Relaxed structures from a DFT study of CH3CO adsorbed on Al/Rh-terminated RhAl(110)

They can include metastable forms and reference structures, such as a clean host or a free molecule. Learned potentials proposed many of the starting structures, and made any amorphous part.

A slab (Al32C2H3ORh32), relaxed in rev-vdW-DF2 with the first 32 atoms held:
70
Lattice="10.3569 0 0 -3.4523 9.7646 0 0 0 22.5" pbc="T T F"
Rh 0.863 1.221 6
Al 3.452 1.221 6
Rh 6.042 1.221 6
Al 8.631 1.221 6
Al 0 3.662 6
Rh 2.589 3.662 6
Al 5.178 3.662 6
Rh 7.768 3.662 6
Rh -0.863 6.103 6
Al 1.726 6.103 6
Rh 4.315 6.103 6
Al 6.905 6.103 6
Al -1.726 8.544 6
Rh 0.863 8.544 6
Al 3.452 8.544 6
Rh 6.042 8.544 6
Al 0 0 8.114
Rh 2.589 0 8.114
Al 5.178 0 8.114
Rh 7.768 0 8.114
Rh -0.863 2.441 8.114
Al 1.726 2.441 8.114
Rh 4.315 2.441 8.114
Al 6.905 2.441 8.114
Al -1.726 4.882 8.114
Rh 0.863 4.882 8.114
Al 3.452 4.882 8.114
Rh 6.042 4.882 8.114
Rh -2.589 7.324 8.114
Al 0 7.324 8.114
Rh 2.589 7.324 8.114
Al 5.179 7.324 8.114
Rh 0.86 1.221 10.185
Al 3.453 1.224 10.233
Rh 6.051 1.216 10.179
Al 8.631 1.221 10.248
Al -0.008 3.651 10.243
Rh 2.575 3.685 10.217
Al 5.177 3.662 10.244
Rh 7.77 3.662 10.185
Rh -0.841 6.082 10.189
Rh 4.308 6.095 10.205
Al 6.908 6.11 10.236
Al -1.729 8.541 10.243
Rh 0.857 8.547 10.182
Al 3.456 8.548 10.243
Rh 6.037 8.548 10.184
Al 1.731 6.104 10.266
Rh 2.585 0.009 12.248
Rh 4.317 2.431 12.223
Rh 6.055 4.893 12.239
Rh 7.762 7.33 12.241
Rh 2.588 7.355 12.235
Rh 7.77 0.009 12.258
Rh -0.863 2.446 12.255
Al 5.178 0.012 12.437
Al 1.728 2.442 12.384
Al 6.899 2.444 12.424
Al -1.732 4.899 12.435
Rh 0.829 4.944 12.386
Al 5.184 7.332 12.431
Al -0.031 7.357 12.417
Al 6.902 9.762 12.443
Al 3.522 4.863 12.619
C 1.579 4.875 14.243
O 2.849 4.882 14.42
H -0.034 5.636 15.436
H 0.219 3.896 15.543
C 0.746 4.863 15.49
H 1.373 5 16.384

A slab (Al32C2H3ORh32), relaxed in rev-vdW-DF2 with the first 32 atoms held:
70
Lattice="10.3569 0 0 -3.4523 9.7646 0 0 0 22.5" pbc="T T F"
Rh 0.863 1.221 6
Al 3.452 1.221 6
Rh 6.042 1.221 6
Al 8.631 1.221 6
Al 0 3.662 6
Rh 2.589 3.662 6
Al 5.178 3.662 6
Rh 7.768 3.662 6
Rh -0.863 6.103 6
Al 1.726 6.103 6
Rh 4.315 6.103 6
Al 6.905 6.103 6
Al -1.726 8.544 6
Rh 0.863 8.544 6
Al 3.452 8.544 6
Rh 6.042 8.544 6
Al 0 0 8.114
Rh 2.589 0 8.114
Al 5.178 0 8.114
Rh 7.768 0 8.114
Rh -0.863 2.441 8.114
Al 1.726 2.441 8.114
Rh 4.315 2.441 8.114
Al 6.905 2.441 8.114
Al -1.726 4.882 8.114
Rh 0.863 4.882 8.114
Al 3.452 4.882 8.114
Rh 6.042 4.882 8.114
Rh -2.589 7.324 8.114
Al 0 7.324 8.114
Rh 2.589 7.324 8.114
Al 5.179 7.324 8.114
Rh 0.881 1.197 10.192
Rh 6.024 1.235 10.196
Al 8.63 1.223 10.239
Rh 2.608 3.65 10.196
Al -0.006 3.665 10.243
Rh 7.76 3.669 10.185
Rh -0.864 6.106 10.188
Al 1.728 6.104 10.24
Rh 4.324 6.098 10.185
Al 3.457 8.539 10.243
Rh 6.044 8.545 10.188
Rh 0.834 8.553 10.191
Al 3.456 1.227 10.257
Al 5.182 3.668 10.277
Al 6.909 6.109 10.255
Al -1.735 8.531 10.256
Rh 7.78 0.009 12.246
Rh 9.471 2.442 12.242
Rh 0.867 4.898 12.246
Rh 2.597 7.303 12.242
Rh 4.288 2.405 12.337
Rh 6.053 4.899 12.268
Rh -2.575 7.344 12.269
Al 0.01 0.009 12.449
Rh 2.65 0.086 12.402
Al 6.899 2.448 12.433
Al 1.641 2.482 12.361
Al -1.711 4.892 12.439
Al 3.459 4.88 12.434
Al 5.182 7.341 12.439
Al 1.792 9.698 12.359
Al 0.004 7.337 12.45
C 3.089 0.689 14.283
O 3.803 1.711 14.441
H -1.905 9.532 15.46
C -0.828 9.739 15.527
H -0.322 8.76 15.572
H 2.861 0.56 16.427
